Relaxed crystal structures

BaAg6F12 (R-3m), relaxed in r2SCAN:
{"group": "R-3m", "cell": {"a": 11.185, "c": 7.669}, "sites": [["Ag", "18h", 0.1249, 0.8751, 0.6557], ["Ba", "3a", 0, 0, 0], ["F", "18f", 0.2467, 0, 0], ["F", "18h", 0.0824, 0.9176, 0.3243]]}

BaCdAsF (P4/nmm), relaxed in r2SCAN:
{"group": "P4/nmm", "origin": 2, "cell": {"a": 4.426, "c": 9.579}, "sites": [["Ba", "2c", 0.25, 0.25, 0.3467], ["Cd", "2a", 0.75, 0.25, 0], ["As", "2c", 0.25, 0.25, 0.824], ["F", "2b", 0.75, 0.25, 0.5]]}

K5BaNbAs4 (Cc), relaxed in r2SCAN:
{"group": "Cc", "cell": {"a": 10.372, "b": 18.085, "c": 8.126, "beta": 91.45}, "sites": [["K", "4a", 0, 0.0292, 0], ["K", "4a", 0.0075, 0.361, 0.3262], ["K", "4a", 0.2286, 0.4296, 0.7974], ["K", "4a", 0.2884, 0.0697, 0.3396], ["K", "4a", 0.2957, 0.2655, 0.5003], ["Ba", "4a", 0.2042, 0.2349, 0.0077], ["Nb", "4a", 0.0044, 0.1672, 0.6097], ["As", "4a", 0.0012, 0.2985, 0.7134], ["As", "4a", 0.0092, 0.1716, 0.3028], ["As", "4a", 0.2003, 0.1036, 0.7226], ["As", "4a", 0.3022, 0.3966, 0.1929]]}
